Relaxed surfaces of SiTe (R3m)

Miller indices refer to the conventional cell with roughly a = 4.0 Å, c = 10.5 Å. A slab's termination, or an adsorbate's site, needn't be the most stable one. Unless it was free, the lattice is the bulk crystal's, which may come from another functional.

A (01-12) slab (5 Si and 5 Te atoms), relaxed in r2SCAN with the first 2 atoms held:
10
Lattice="4.0818 0 0 0 4.2249 0 0 0 26.1832" pbc="T T F"
Te 0 0.138 12.998
Si 2.041 2.53 13.185
Te 0 0.024 7.212
Si 2.041 2.483 7.422
Si 0 0.339 9.945
Te 2.041 2.176 10.088
Si 0 0.411 16.046
Te 2.041 2.266 16.006
Si 2.041 2.605 18.707
Te 0 0.124 18.832

A (0001) slab (5 Si and 5 Te atoms), relaxed in r2SCAN with the first 4 atoms held:
10
Lattice="4.0818 0 0 -2.0409 3.5349 0 0 0 29.7031" pbc="T T F"
Te 0 0 12.053
Si 2.041 1.178 14.143
Te 0 2.357 15.56
Si 0 0 17.65
Si 0 0 7.082
Te 2.041 1.178 8.512
Si 0 2.357 10.655
Te 2.041 1.178 19.041
Si 0 2.357 21.164
Te 0 0 22.534

A (01-15) slab (9 Si and 9 Te atoms), relaxed in r2SCAN with the first 8 atoms held:
18
Lattice="4.0818 0 0 2.0409 6.8561 0 0 0 29.3384" pbc="T T F"
Te 4.082 2.515 11.361
Si 2.041 4.597 12.554
Te 4.082 6.334 13.169
Si 4.082 1.559 14.362
Te 2.041 3.296 14.977
Si 4.082 5.377 16.17
Te 4.082 0.259 16.785
Si 2.041 2.34 17.978
Si 2.041 6.781 7.268
Te 2.041 1.622 7.801
Si 4.082 3.818 9.016
Te 2.041 5.535 9.695
Si 2.041 0.823 10.568
Te 4.082 4.052 18.69
Si 2.041 6.245 19.704
Te 2.041 1.032 20.358
Si 4.082 3.356 21.366
Te 2.041 4.944 22.073

A (11-20) slab (8 Si and 8 Te atoms), relaxed in r2SCAN:
16
Lattice="4.2249 0 0 0.2813 5.8678 0 0 0 28.5462" pbc="T T F"
Te 4.14 2.668 7.054
Si 4.062 0.06 7.324
Si 2.108 2.895 8.82
Te 2.178 5.657 9.07
Te 4.195 2.721 11.176
Si 4.195 0.063 11.41
Si 2.217 2.968 13.028
Te 2.227 5.667 13.244
Te 4.199 2.733 15.302
Si 4.189 0.034 15.519
Si 2.223 2.997 17.136
Te 2.223 5.655 17.37
Te 4.149 2.723 19.476
Si 4.361 5.829 19.727
Si 2.09 2.994 21.222
Te 2.169 5.602 21.493
